Relaxed point defects in H3Al29In6P36 (P3m1)

Each is one defect in a periodic cell, named by the atoms that it adds and removes. Nearby atoms may have rearranged, and its site needn't be the most stable one. Unless it was free, the lattice is the bulk crystal's, which may come from another functional.

In in place of one P atom (Al29H3In7P35, charge +1, atomic moments summing to 0.5 μB), loosely relaxed in r2SCAN:
74
Lattice="-5.8854 -10.1938 0 -11.7708 0 0 0 0 -12.8643" pbc="T T T"
Al -5.881 -3.392 -12.854
Al -9.944 -10.134 -12.805
Al -13.755 -3.519 -12.808
P -13.567 -10.1 -10.529
P -11.792 -6.794 -10.479
P -15.546 -6.7 -10.518
P -8.027 -6.692 -10.511
P -9.807 -3.596 -10.522
P -5.868 -3.39 -10.457
P -9.939 -10.082 -10.432
P -13.703 -3.544 -10.433
P -17.607 -10.163 -10.136
In -5.902 -7.695 -9.674
Al -7.824 -4.513 -9.652
In -9.608 -1.253 -9.696
Al -13.696 -7.9 -9.647
Al -9.878 -7.868 -9.615
Al -11.754 -4.6 -9.62
Al -3.914 -4.52 -9.624
In -2.061 -1.176 -9.598
Al -5.878 -1.133 -9.629
Al -17.537 -10.13 -7.663
P -13.717 -7.915 -7.26
P -7.803 -4.511 -7.267
P -9.809 -7.905 -7.236
P -11.748 -4.536 -7.24
P -3.885 -4.492 -7.233
P -5.825 -1.128 -7.241
P -5.867 -7.824 -7.1
P -9.695 -1.171 -7.125
P -1.875 -1.085 -6.906
Al -13.648 -10.164 -6.438
Al -9.814 -10.138 -6.387
Al -11.775 -6.791 -6.433
Al -15.633 -6.747 -6.412
Al -7.889 -6.746 -6.432
Al -9.777 -3.459 -6.442
Al -13.687 -3.429 -6.384
Al -5.855 -3.385 -6.437
In -11.79 -0.103 -4.722
P -13.63 -10.144 -4.066
P -8.074 -6.663 -4.075
P -9.781 -3.683 -4.088
P -9.944 -10.096 -4.02
P -15.651 -6.764 -4.039
P -11.845 -6.811 -4.041
P -13.73 -3.527 -4.013
P -5.872 -3.388 -4.037
In -9.766 -1.311 -3.359
In -6.058 -7.921 -3.33
Al -13.752 -7.925 -3.233
Al -9.912 -7.874 -3.22
Al -11.781 -4.605 -3.222
Al -7.807 -4.528 -3.22
Al -3.935 -4.547 -3.229
Al -5.894 -1.131 -3.23
In -2.04 -1.143 -3.1
P -13.736 -7.92 -0.84
P -9.837 -7.917 -0.824
P -11.784 -4.542 -0.826
P -7.82 -4.513 -0.833
P -3.939 -4.518 -0.831
P -9.63 -1.254 -0.776
P -5.886 -1.149 -0.833
P -5.913 -7.717 -0.749
P -2.185 -1.242 -0.575
H -10.773 -0.587 -0.306
H -5.903 -9.004 -0.182
Al -13.657 -10.16 -0.025
Al -11.789 -6.795 -0.016
Al -15.639 -6.738 -0.018
Al -7.941 -6.726 -0.008
Al -9.8 -3.502 -0.018
H -1.065 -0.593 -0.037

In in place of one P atom (Al29H3In7P35, charge -1, atomic moments summing to 0.5 μB), loosely relaxed in r2SCAN:
74
Lattice="-5.8854 -10.1938 0 -11.7708 0 0 0 0 -12.8643" pbc="T T T"
Al -9.962 -10.163 -12.839
Al -15.534 -6.883 -12.799
Al -8.037 -6.816 -12.812
Al -13.807 -3.564 -12.841
P -5.89 -9.988 -10.824
P -13.616 -10.087 -10.499
P -9.944 -10.062 -10.471
P -11.775 -6.75 -10.486
P -13.698 -3.451 -10.473
P -9.816 -3.46 -10.486
P -5.87 -3.377 -10.458
P -15.535 -6.66 -10.415
P -8.006 -6.647 -10.418
Al -11.756 -4.537 -9.662
Al -5.891 -1.11 -9.659
In -9.869 -1.022 -9.744
In -1.916 -1.01 -9.728
Al -13.673 -7.866 -9.642
Al -9.865 -7.842 -9.629
In -5.884 -7.817 -9.59
Al -7.857 -4.455 -9.632
Al -3.882 -4.462 -9.624
P -13.699 -7.904 -7.255
P -11.754 -4.51 -7.266
P -5.86 -1.122 -7.261
P -9.808 -7.9 -7.242
P -7.813 -4.481 -7.241
P -3.908 -4.482 -7.234
P -9.791 -1.1 -7.157
P -5.87 -7.875 -7.057
P -1.941 -1.093 -7.147
Al -13.689 -10.164 -6.465
Al -9.794 -3.393 -6.462
Al -17.633 -10.169 -6.394
Al -9.816 -10.158 -6.445
Al -11.761 -6.766 -6.444
Al -15.639 -6.746 -6.437
Al -7.872 -6.74 -6.434
Al -13.71 -3.385 -6.447
Al -5.864 -3.369 -6.417
P -17.601 -10.173 -4.058
P -13.591 -10.118 -4.096
P -9.909 -10.11 -4.064
P -11.773 -6.776 -4.054
P -15.554 -6.732 -4.074
P -7.984 -6.718 -4.069
P -13.714 -3.513 -4.066
P -9.796 -3.549 -4.092
P -5.87 -3.402 -4.012
Al -13.676 -7.902 -3.235
Al -9.861 -7.887 -3.23
Al -11.761 -4.563 -3.23
Al -7.842 -4.538 -3.209
Al -3.898 -4.548 -3.218
In -9.686 -1.197 -3.207
Al -5.871 -1.13 -3.23
In -1.977 -1.135 -3.212
In -5.888 -7.819 -3.13
H -5.796 -9.869 -1.153
P -13.638 -7.959 -0.849
P -9.911 -7.94 -0.843
P -7.85 -4.59 -0.813
P -3.962 -4.646 -0.819
P -11.783 -4.529 -0.831
P -5.901 -1.203 -0.833
H -10.964 -0.259 -0.819
P -9.657 -1.252 -0.702
P -2.263 -1.323 -0.689
In -5.914 -8.271 -0.204
H -1.132 -0.761 -0.069
Al -11.781 -6.786 -0.027
Al -9.789 -3.468 -0.002
Al -5.893 -3.464 -0.003
Al -7.795 -0.009 -0.016

In in place of one H atom (Al29H2In7P36, charge +2), loosely relaxed in r2SCAN:
74
Lattice="-5.8854 -10.1938 0 -11.7708 0 0 0 0 -12.8643" pbc="T T T"
H -10.282 -0.969 -12.291
H -0.247 -0.008 -11.673
P -13.64 -10.136 -10.529
P -9.945 -10.107 -10.541
P -11.797 -6.811 -10.534
P -15.589 -6.747 -10.537
P -8.003 -6.718 -10.537
P -9.817 -3.56 -10.54
P -13.712 -3.545 -10.539
P -5.879 -3.401 -10.512
P -0.066 -0.01 -10.266
Al -13.704 -7.913 -9.697
Al -9.879 -7.897 -9.696
Al -11.773 -4.606 -9.698
Al -7.836 -4.521 -9.71
Al -3.918 -4.536 -9.724
Al -5.894 -1.138 -9.713
In -5.92 -7.785 -9.64
In -9.729 -1.218 -9.628
In -2.141 -1.227 -9.591
P -13.74 -7.927 -7.312
P -9.832 -7.917 -7.317
P -11.776 -4.545 -7.313
P -7.842 -4.508 -7.322
P -3.946 -4.52 -7.335
P -5.911 -1.148 -7.322
P -5.906 -7.886 -7.103
P -9.828 -1.134 -7.077
P -2.02 -1.148 -7.066
Al -13.703 -10.168 -6.497
Al -9.897 -10.16 -6.504
Al -5.942 -10.167 -6.45
Al -15.664 -6.757 -6.514
Al -11.789 -6.801 -6.511
Al -7.917 -6.749 -6.514
Al -13.749 -3.463 -6.509
Al -9.82 -3.461 -6.503
Al -5.889 -3.396 -6.502
P -8.077 -6.666 -4.15
P -13.644 -10.112 -4.095
P -10.042 -10.069 -4.141
P -11.81 -6.809 -4.107
P -15.56 -6.72 -4.148
P -13.723 -3.591 -4.145
P -9.83 -3.596 -4.105
P -5.876 -3.401 -4.092
P -6.062 -10.109 -4.031
In -9.84 -1.171 -3.655
Al -13.714 -7.892 -3.256
Al -9.897 -7.885 -3.256
In -5.942 -7.647 -3.35
Al -11.796 -4.616 -3.258
Al -7.823 -4.504 -3.27
Al -3.919 -4.539 -3.275
In -2.247 -1.257 -3.345
Al -5.922 -1.154 -3.268
In -5.915 -10.136 -1.115
P -13.716 -7.929 -0.873
P -9.808 -7.927 -0.875
P -11.756 -4.564 -0.878
P -7.783 -4.546 -0.885
P -3.903 -4.522 -0.878
P -5.847 -1.163 -0.881
P -5.873 -7.69 -0.793
P -2.109 -1.241 -0.793
P -9.613 -1.257 -0.657
Al -11.766 -6.813 -0.058
Al -9.855 -10.159 -0.044
Al -13.575 -10.148 -0.031
Al -7.913 -6.764 -0.037
Al -15.611 -6.742 -0.037
Al -9.762 -3.589 -0.049
Al -13.712 -3.485 -0.04
Al -5.851 -3.408 -0.036

In in place of one H atom (Al29H2In7P36, charge -2), relaxed in r2SCAN:
74
Lattice="-5.8854 -10.1938 0 -11.7708 0 0 0 0 -12.8643" pbc="T T T"
Al -13.333 -10.182 -12.819
Al -9.653 -3.683 -12.807
H -9.973 -0.897 -12.551
H -1.786 -1.143 -11.825
P -17.551 -10.157 -10.76
P -15.544 -6.721 -10.558
P -7.954 -6.706 -10.554
P -13.555 -10.089 -10.48
P -9.938 -10.077 -10.51
P -11.757 -6.78 -10.548
P -13.701 -3.583 -10.5
P -9.803 -3.558 -10.466
P -5.867 -3.379 -10.527
In -5.855 -7.903 -9.753
In -1.921 -1.116 -9.791
Al -13.658 -7.874 -9.684
Al -9.845 -7.868 -9.714
Al -11.756 -4.598 -9.657
Al -7.819 -4.515 -9.68
Al -3.914 -4.529 -9.709
In -9.759 -1.118 -9.697
Al -5.859 -1.121 -9.666
P -13.729 -7.896 -7.289
P -9.834 -7.871 -7.334
P -11.767 -4.511 -7.276
P -7.864 -4.463 -7.282
P -3.954 -4.497 -7.315
P -5.936 -1.121 -7.283
P -5.904 -7.84 -7.215
P -9.847 -1.078 -7.155
P -2.026 -1.127 -7.238
Al -5.983 -10.122 -6.558
Al -9.878 -10.138 -6.548
Al -11.786 -6.763 -6.467
Al -7.901 -6.728 -6.524
Al -3.908 -6.746 -6.504
Al -5.896 -3.371 -6.473
Al -1.983 -3.405 -6.504
Al -13.763 -10.152 -6.43
Al -9.839 -3.349 -6.434
P -6.156 -10.132 -4.282
P -10.099 -10.028 -4.232
P -8.062 -6.641 -4.164
P -13.753 -3.528 -4.163
P -11.822 -6.752 -4.075
P -15.613 -6.733 -4.136
P -5.915 -3.373 -4.07
P -13.821 -10.151 -4.043
P -9.875 -3.365 -4.044
In -5.978 -7.82 -3.357
Al -13.725 -7.919 -3.288
Al -9.898 -7.878 -3.312
Al -11.794 -4.52 -3.292
Al -7.919 -4.458 -3.299
Al -3.92 -4.525 -3.312
Al -5.977 -1.073 -3.33
In -2.263 -1.149 -3.153
In -10.087 -0.986 -2.98
P -5.698 -1.177 -0.955
P -13.69 -7.967 -0.88
P -9.796 -7.919 -0.904
P -7.74 -4.617 -0.922
P -3.881 -4.556 -0.909
P -11.712 -4.524 -0.88
P -5.859 -7.704 -0.814
In -11.673 -0.033 -0.757
P -9.007 -1.562 -0.497
P -2.083 -1.232 -0.427
Al -15.617 -6.771 -0.069
Al -11.759 -6.784 -0.094
Al -7.849 -6.796 -0.064
Al -5.833 -3.412 -0.075
Al -9.844 -10.14 -0.02
Al -13.722 -3.535 -0.016

In in place of one H atom (Al29H2In7P36, charge +1, atomic moments summing to 0.5 μB), loosely relaxed in r2SCAN:
74
Lattice="-5.8854 -10.1938 0 -11.7708 0 0 0 0 -12.8643" pbc="T T T"
H -10.081 -0.924 -12.028
H -6.134 -10.186 -11.633
P -9.954 -10.101 -10.554
P -15.605 -6.75 -10.554
P -11.808 -6.803 -10.555
P -8.009 -6.713 -10.55
P -13.727 -3.538 -10.556
P -13.63 -10.123 -10.544
P -9.831 -3.566 -10.542
P -5.891 -3.396 -10.535
P -0.086 0 -10.23
Al -13.711 -7.907 -9.713
Al -9.889 -7.889 -9.712
Al -11.788 -4.601 -9.708
Al -7.847 -4.518 -9.723
Al -3.929 -4.537 -9.74
In -9.731 -1.208 -9.664
Al -5.899 -1.133 -9.727
In -5.932 -7.778 -9.624
In -2.156 -1.224 -9.587
P -13.74 -7.925 -7.33
P -9.828 -7.918 -7.33
P -11.781 -4.546 -7.328
P -7.833 -4.52 -7.338
P -3.947 -4.526 -7.347
P -5.894 -1.153 -7.339
P -5.902 -7.91 -7.088
P -9.805 -1.146 -7.111
P -2 -1.148 -7.06
Al -13.696 -10.175 -6.519
Al -9.882 -10.164 -6.51
Al -15.666 -6.765 -6.512
Al -11.788 -6.8 -6.521
Al -7.908 -6.758 -6.511
Al -13.751 -3.465 -6.51
Al -9.813 -3.459 -6.524
Al -5.889 -3.4 -6.511
Al -0.009 -0.008 -6.394
P -13.608 -10.104 -4.153
P -9.83 -3.613 -4.162
P -9.991 -10.074 -4.149
P -11.805 -6.806 -4.121
P -15.568 -6.728 -4.147
P -8.043 -6.699 -4.148
P -13.732 -3.591 -4.147
P -5.886 -3.396 -4.103
P -0.03 -0.013 -3.985
In -5.928 -7.745 -3.356
In -2.17 -1.235 -3.356
Al -13.706 -7.907 -3.287
Al -9.891 -7.885 -3.276
Al -11.783 -4.608 -3.286
Al -7.844 -4.519 -3.3
Al -3.933 -4.541 -3.286
In -9.674 -1.253 -3.344
Al -5.903 -1.131 -3.302
In -5.951 -10.144 -0.952
P -13.741 -7.922 -0.896
P -9.835 -7.913 -0.888
P -11.778 -4.543 -0.898
P -7.831 -4.515 -0.911
P -3.934 -4.523 -0.89
P -5.88 -1.152 -0.911
P -5.921 -7.672 -0.798
P -2.178 -1.234 -0.801
P -9.681 -1.212 -0.555
Al -9.901 -10.153 -0.064
Al -13.606 -10.148 -0.054
Al -11.796 -6.794 -0.084
Al -15.65 -6.746 -0.06
Al -7.94 -6.731 -0.058
Al -13.746 -3.471 -0.065
Al -9.798 -3.536 -0.051
Al -5.886 -3.397 -0.068

In in place of one H atom (Al29H2In7P36, charge -1, atomic moments summing to 0.4 μB), loosely relaxed in r2SCAN:
74
Lattice="-5.8854 -10.1938 0 -11.7708 0 0 0 0 -12.8643" pbc="T T T"
Al -13.372 -10.167 -12.821
Al -9.687 -3.653 -12.811
H -10.044 -0.845 -12.572
H -1.611 -0.982 -12.047
P -17.619 -10.184 -10.797
P -13.582 -10.104 -10.479
P -9.937 -10.096 -10.512
P -11.773 -6.784 -10.538
P -15.564 -6.729 -10.535
P -7.969 -6.711 -10.534
P -13.712 -3.548 -10.512
P -9.805 -3.55 -10.468
P -5.879 -3.389 -10.518
Al -13.674 -7.883 -9.681
Al -9.858 -7.878 -9.706
In -5.88 -7.931 -9.745
Al -11.765 -4.591 -9.667
Al -7.827 -4.52 -9.671
Al -3.921 -4.526 -9.705
In -9.805 -1.113 -9.701
Al -5.873 -1.133 -9.666
In -1.948 -1.12 -9.744
P -13.725 -7.905 -7.29
P -9.832 -7.888 -7.323
P -11.765 -4.522 -7.282
P -7.854 -4.478 -7.278
P -3.947 -4.507 -7.311
P -5.924 -1.13 -7.28
P -5.901 -7.875 -7.193
P -2.012 -1.131 -7.192
P -9.844 -1.091 -7.15
Al -9.874 -10.147 -6.53
Al -5.962 -10.147 -6.496
Al -11.782 -6.773 -6.469
Al -3.905 -6.76 -6.508
Al -7.895 -6.744 -6.523
Al -5.89 -3.381 -6.471
Al -1.976 -3.423 -6.504
Al -13.75 -10.16 -6.45
Al -9.831 -3.37 -6.449
P -6.079 -10.124 -4.178
P -10.059 -10.044 -4.19
P -8.055 -6.653 -4.161
P -13.738 -3.558 -4.15
P -13.758 -10.141 -4.064
P -11.807 -6.766 -4.071
P -15.59 -6.735 -4.139
P -9.856 -3.407 -4.057
P -5.901 -3.384 -4.067
Al -13.712 -7.916 -3.274
Al -9.886 -7.877 -3.284
In -5.96 -7.758 -3.322
Al -11.774 -4.543 -3.271
Al -7.897 -4.474 -3.289
Al -3.92 -4.537 -3.298
In -2.215 -1.182 -3.258
Al -5.952 -1.096 -3.314
In -9.965 -1.039 -3.042
P -13.7 -7.955 -0.87
P -9.806 -7.922 -0.881
P -7.772 -4.594 -0.907
P -11.732 -4.518 -0.866
P -3.893 -4.544 -0.899
P -5.746 -1.182 -0.937
In -17.561 -10.15 -0.824
P -5.861 -7.625 -0.791
P -2.128 -1.234 -0.558
P -9.1 -1.502 -0.548
Al -11.765 -6.782 -0.079
Al -5.847 -3.42 -0.063
Al -9.881 -10.155 -0.017
Al -7.876 -6.774 -0.039
Al -15.613 -6.748 -0.041
Al -13.744 -3.517 -0.019

Al in place of one P atom (Al30H3In6P35, charge +2), loosely relaxed in r2SCAN:
74
Lattice="-5.8854 -10.1938 0 -11.7708 0 0 0 0 -12.8643" pbc="T T T"
H -5.87 -8.589 -12.318
H -10.18 -0.852 -11.957
H -0.308 -0.22 -11.648
P -9.919 -10.11 -10.574
P -11.787 -6.795 -10.554
P -15.565 -6.74 -10.611
P -8.004 -6.698 -10.636
P -13.717 -3.52 -10.57
P -13.629 -10.122 -10.515
P -9.807 -3.553 -10.526
P -5.878 -3.388 -10.527
P -0.073 -0.027 -10.259
In -5.918 -7.758 -9.766
Al -3.917 -4.538 -9.761
Al -13.692 -7.9 -9.714
Al -9.861 -7.89 -9.745
Al -11.775 -4.589 -9.719
Al -7.83 -4.527 -9.728
Al -5.883 -1.12 -9.729
In -9.723 -1.209 -9.584
In -2.14 -1.221 -9.547
P -9.834 -7.91 -7.354
P -3.941 -4.5 -7.359
P -13.74 -7.916 -7.325
P -11.78 -4.523 -7.331
P -7.859 -4.482 -7.331
P -5.92 -1.13 -7.332
P -5.913 -7.799 -7.238
P -9.856 -1.1 -7.036
P -2.015 -1.125 -7.016
Al -13.719 -10.155 -6.482
Al -9.909 -10.148 -6.52
Al -5.956 -10.059 -6.524
Al -11.788 -6.784 -6.54
Al -15.647 -6.734 -6.516
Al -7.949 -6.717 -6.521
Al -13.748 -3.457 -6.518
Al -9.836 -3.434 -6.481
Al -5.894 -3.384 -6.523
In -5.978 -8.442 -4.253
P -13.77 -10.163 -4.095
P -10.049 -10.079 -4.149
P -15.69 -6.856 -4.118
P -11.813 -6.82 -4.14
P -7.964 -6.78 -4.134
P -13.748 -3.661 -4.148
P -9.844 -3.509 -4.103
P -5.898 -3.403 -4.117
In -10.174 -1.019 -3.549
Al -13.728 -7.929 -3.31
Al -9.88 -7.876 -3.297
Al -11.754 -4.627 -3.279
Al -4.013 -4.626 -3.29
Al -7.833 -4.539 -3.314
In -2.369 -1.368 -3.269
Al -5.996 -1.161 -3.272
Al -11.6 -0.103 -1.439
P -13.671 -7.923 -0.919
P -9.807 -7.912 -0.916
P -11.73 -4.539 -0.895
P -7.79 -4.514 -0.925
P -3.896 -4.509 -0.905
P -5.813 -1.148 -0.888
P -1.895 -1.12 -0.807
P -5.831 -7.964 -0.73
P -9.719 -1.129 -0.398
Al -7.891 -6.754 -0.153
Al -9.779 -10.146 -0.088
Al -15.579 -6.76 -0.122
Al -11.752 -6.787 -0.08
Al -13.68 -3.431 -0.088
Al -5.85 -3.4 -0.057
Al -13.564 -10.13 -0.028
Al -9.759 -3.514 -0.04

Al in place of one P atom (Al30H3In6P35, charge +4), loosely relaxed in r2SCAN:
74
Lattice="-5.8854 -10.1938 0 -11.7708 0 0 0 0 -12.8643" pbc="T T T"
Al -9.9 -10.136 -12.853
Al -11.782 -6.792 -12.854
Al -13.628 -10.142 -12.819
Al -15.616 -6.731 -12.841
Al -7.942 -6.725 -12.848
Al -13.736 -3.492 -12.845
Al -9.798 -3.518 -12.82
Al -5.881 -3.392 -12.824
P -9.964 -10.074 -10.47
P -11.799 -6.797 -10.465
P -15.565 -6.725 -10.459
P -8.03 -6.689 -10.464
P -13.714 -3.576 -10.461
P -13.601 -10.108 -10.438
P -9.802 -3.602 -10.437
P -5.87 -3.388 -10.428
P -0.012 -0.008 -10.411
In -5.922 -7.757 -9.754
In -9.678 -1.237 -9.747
In -2.137 -1.221 -9.736
Al -13.689 -7.891 -9.609
Al -9.892 -7.874 -9.61
Al -11.773 -4.612 -9.604
Al -7.8 -4.51 -9.602
Al -3.932 -4.524 -9.615
Al -5.879 -1.144 -9.614
Al -11.769 0.001 -8.103
P -13.717 -7.91 -7.24
P -9.829 -7.901 -7.241
P -11.763 -4.546 -7.237
P -7.823 -4.51 -7.221
P -3.932 -4.52 -7.226
P -5.888 -1.145 -7.23
P -5.898 -8.047 -6.92
P -9.939 -1.055 -6.871
P -1.876 -1.065 -6.946
Al -13.695 -10.134 -6.434
Al -9.867 -10.126 -6.432
Al -15.633 -6.785 -6.425
Al -11.776 -6.788 -6.414
Al -7.924 -6.769 -6.414
Al -13.705 -3.458 -6.432
Al -9.828 -3.458 -6.42
Al -5.875 -3.391 -6.397
Al -5.94 -10.17 -5.492
P -13.593 -10.082 -4.06
P -9.923 -10.082 -4.057
P -9.821 -3.576 -4.052
P -13.699 -3.543 -4.058
P -15.562 -6.755 -4.048
P -11.78 -6.787 -4.027
P -7.982 -6.756 -4.044
P -5.886 -3.394 -4.003
In -1.983 -1.131 -3.271
Al -13.668 -7.881 -3.169
Al -9.879 -7.88 -3.18
In -5.895 -7.916 -3.24
Al -11.771 -4.601 -3.172
Al -7.813 -4.542 -3.191
Al -3.951 -4.509 -3.177
In -9.582 -1.263 -3.17
Al -5.86 -1.158 -3.18
P -13.727 -7.921 -0.789
P -9.828 -7.906 -0.798
P -11.765 -4.54 -0.79
P -7.82 -4.508 -0.805
P -3.94 -4.511 -0.797
P -5.882 -1.15 -0.797
P -5.893 -7.745 -0.686
P -2.117 -1.214 -0.707
P -9.631 -1.235 -0.642
H -10.784 -0.537 -0.242
H -5.878 -9.037 -0.116
H -0.992 -0.563 -0.149

Al in place of one P atom (Al30H3In6P35, charge -2), loosely relaxed in r2SCAN:
74
Lattice="-5.8854 -10.1938 0 -11.7708 0 0 0 0 -12.8643" pbc="T T T"
Al -7.826 -6.933 -12.863
Al -13.819 -3.605 -12.853
Al -9.744 -3.562 -12.862
P -5.91 -9.995 -10.81
P -13.635 -10.082 -10.503
P -9.946 -10.065 -10.493
P -11.78 -6.754 -10.508
P -15.552 -6.654 -10.461
P -13.703 -3.455 -10.482
P -9.821 -3.455 -10.492
P -5.878 -3.37 -10.478
P -8.014 -6.64 -10.446
Al -13.694 -7.848 -9.664
Al -9.863 -7.838 -9.651
Al -11.762 -4.543 -9.672
Al -5.897 -1.103 -9.674
In -9.892 -1.016 -9.724
In -1.928 -1.017 -9.711
In -5.897 -7.79 -9.611
Al -7.861 -4.463 -9.642
Al -3.892 -4.47 -9.643
P -13.708 -7.891 -7.275
P -9.813 -7.891 -7.265
P -11.758 -4.499 -7.274
P -7.825 -4.464 -7.252
P -3.913 -4.464 -7.253
P -5.874 -1.11 -7.274
P -5.874 -7.847 -7.087
P -9.814 -1.078 -7.139
P -1.946 -1.076 -7.132
Al -13.701 -10.146 -6.466
Al -11.764 -6.761 -6.453
Al -9.8 -3.377 -6.454
Al -9.829 -10.144 -6.45
Al -5.881 -10.116 -6.355
Al -15.643 -6.727 -6.437
Al -7.879 -6.728 -6.433
Al -5.872 -3.359 -6.428
Al -1.946 -3.372 -6.447
P -13.615 -10.103 -4.096
P -9.927 -10.097 -4.073
P -11.767 -6.769 -4.063
P -15.562 -6.72 -4.107
P -7.969 -6.723 -4.1
P -13.705 -3.477 -4.071
P -9.802 -3.495 -4.081
P -5.892 -9.958 -4.024
P -5.871 -3.395 -4.025
Al -13.696 -7.868 -3.264
Al -9.836 -7.863 -3.251
Al -11.758 -4.552 -3.252
In -9.813 -1.095 -3.28
Al -5.887 -1.122 -3.251
Al -7.851 -4.554 -3.242
Al -3.885 -4.554 -3.246
In -1.953 -1.083 -3.235
In -5.877 -7.621 -2.699
H -5.957 -9.708 -1.159
P -13.661 -7.936 -0.867
P -9.848 -7.935 -0.854
P -3.969 -4.688 -0.836
P -7.809 -4.646 -0.835
P -11.77 -4.537 -0.844
P -9.533 -1.332 -0.756
P -5.893 -1.204 -0.85
P -2.269 -1.368 -0.715
H -10.72 -0.674 -0.356
Al -5.879 -8.531 -0.06
Al -11.758 -6.803 -0.055
H -1.126 -0.819 -0.103
Al -13.633 -10.16 -0.016
Al -9.938 -10.162 -0.006
Al -15.693 -6.98 -0.003
Al -5.882 -3.479 -0.029

Al in place of one P atom (Al30H3In6P35, charge +3, atomic moments summing to 0.5 μB), loosely relaxed in r2SCAN:
74
Lattice="-5.8854 -10.1938 0 -11.7708 0 0 0 0 -12.8643" pbc="T T T"
Al -11.781 -6.795 -12.856
Al -7.92 -6.723 -12.858
Al -9.788 -3.483 -12.862
Al -9.906 -10.13 -12.839
Al -13.726 -3.5 -12.837
Al -5.875 -3.388 -12.826
P -13.603 -10.115 -10.477
P -9.948 -10.075 -10.453
P -11.794 -6.801 -10.463
P -15.566 -6.725 -10.475
P -8.011 -6.691 -10.469
P -9.797 -3.584 -10.472
P -13.701 -3.566 -10.449
P -5.859 -3.385 -10.428
P -17.647 -10.192 -10.349
In -5.911 -7.747 -9.697
In -9.654 -1.242 -9.691
In -2.108 -1.208 -9.701
Al -13.692 -7.903 -9.623
Al -9.878 -7.868 -9.609
Al -11.752 -4.609 -9.611
Al -7.803 -4.504 -9.62
Al -3.918 -4.527 -9.616
Al -5.88 -1.133 -9.62
Al -17.633 -10.187 -8.025
P -13.71 -7.918 -7.247
P -9.814 -7.898 -7.238
P -11.743 -4.548 -7.24
P -7.801 -4.512 -7.236
P -3.91 -4.513 -7.225
P -5.857 -1.136 -7.231
P -5.873 -8.03 -6.907
P -9.877 -1.084 -6.926
P -1.831 -1.061 -6.872
Al -13.668 -10.14 -6.412
Al -9.836 -10.123 -6.414
Al -15.616 -6.777 -6.405
Al -11.772 -6.794 -6.418
Al -7.911 -6.761 -6.398
Al -13.683 -3.456 -6.416
Al -9.802 -3.476 -6.402
Al -5.86 -3.386 -6.4
Al -17.589 -10.186 -5.354
P -13.643 -10.122 -4.044
P -9.949 -10.068 -4.044
P -15.613 -6.769 -4.032
P -11.822 -6.809 -4.03
P -8.026 -6.697 -4.041
P -9.808 -3.594 -4.045
P -13.694 -3.545 -4.042
P -5.873 -3.39 -4.006
In -5.993 -8 -3.318
In -9.886 -1.172 -3.35
Al -13.716 -7.914 -3.185
Al -9.895 -7.859 -3.185
Al -11.756 -4.617 -3.186
Al -7.815 -4.512 -3.192
Al -3.948 -4.528 -3.183
Al -5.9 -1.151 -3.185
In -2.043 -1.144 -3.233
P -13.727 -7.922 -0.797
P -9.822 -7.902 -0.796
P -11.758 -4.546 -0.797
P -7.81 -4.503 -0.808
P -3.932 -4.509 -0.797
P -9.662 -1.224 -0.76
P -5.879 -1.148 -0.8
P -5.898 -7.745 -0.741
P -2.125 -1.217 -0.675
H -10.776 -0.569 -0.179
H -5.884 -9.028 -0.146
H -0.992 -0.562 -0.145
Al -13.662 -10.163 -0.002
Al -15.632 -6.741 0

Al in place of one P atom (Al30H3In6P35, charge +1, atomic moments summing to 0.5 μB), loosely relaxed in r2SCAN:
74
Lattice="-5.8854 -10.1938 0 -11.7708 0 0 0 0 -12.8643" pbc="T T T"
H -5.845 -8.521 -12.19
H -10.208 -0.831 -12.047
H -0.312 -0.208 -11.648
P -9.907 -10.114 -10.57
P -11.783 -6.797 -10.555
P -15.563 -6.737 -10.586
P -7.993 -6.704 -10.613
P -9.805 -3.552 -10.571
P -13.714 -3.514 -10.569
P -13.619 -10.116 -10.549
P -5.871 -3.389 -10.53
P -0.058 -0.025 -10.262
Al -13.69 -7.902 -9.709
Al -9.857 -7.892 -9.738
In -5.912 -7.765 -9.704
Al -11.768 -4.585 -9.731
Al -7.833 -4.524 -9.738
Al -3.907 -4.537 -9.746
Al -5.88 -1.117 -9.737
In -9.702 -1.216 -9.631
In -2.115 -1.213 -9.525
P -13.74 -7.925 -7.319
P -9.821 -7.917 -7.347
P -11.772 -4.532 -7.341
P -7.837 -4.508 -7.344
P -3.93 -4.52 -7.343
P -5.892 -1.136 -7.338
P -5.901 -7.863 -7.192
P -9.805 -1.137 -7.104
P -1.974 -1.126 -6.998
Al -13.701 -10.172 -6.48
Al -9.878 -10.158 -6.511
Al -15.669 -6.765 -6.487
Al -11.785 -6.794 -6.54
Al -7.917 -6.742 -6.505
Al -13.739 -3.457 -6.509
Al -9.811 -3.459 -6.492
Al -5.884 -3.393 -6.525
Al -5.871 -10.12 -6.388
P -13.797 -10.181 -4.096
P -10.055 -10.074 -4.143
P -15.747 -6.889 -4.094
P -11.849 -6.829 -4.141
P -7.989 -6.761 -4.129
P -13.753 -3.646 -4.139
P -9.84 -3.54 -4.121
P -5.898 -3.406 -4.118
In -6.069 -8.544 -4.043
In -10.318 -1.001 -3.797
Al -13.766 -7.943 -3.318
Al -9.898 -7.86 -3.303
Al -11.757 -4.629 -3.296
Al -4.012 -4.64 -3.291
Al -7.844 -4.538 -3.323
In -2.335 -1.327 -3.259
Al -6.01 -1.157 -3.284
Al -11.636 -0.001 -1.55
P -13.675 -7.91 -0.922
P -9.8 -7.904 -0.914
P -11.736 -4.534 -0.906
P -7.793 -4.505 -0.93
P -3.891 -4.492 -0.902
P -5.818 -1.139 -0.896
P -1.887 -1.097 -0.793
P -5.821 -7.938 -0.615
P -9.756 -1.092 -0.493
Al -13.59 -10.131 -0.064
Al -9.776 -10.145 -0.091
Al -11.749 -6.783 -0.086
Al -15.573 -6.736 -0.096
Al -7.884 -6.74 -0.132
Al -9.766 -3.475 -0.089
Al -13.677 -3.405 -0.092
Al -5.852 -3.39 -0.065
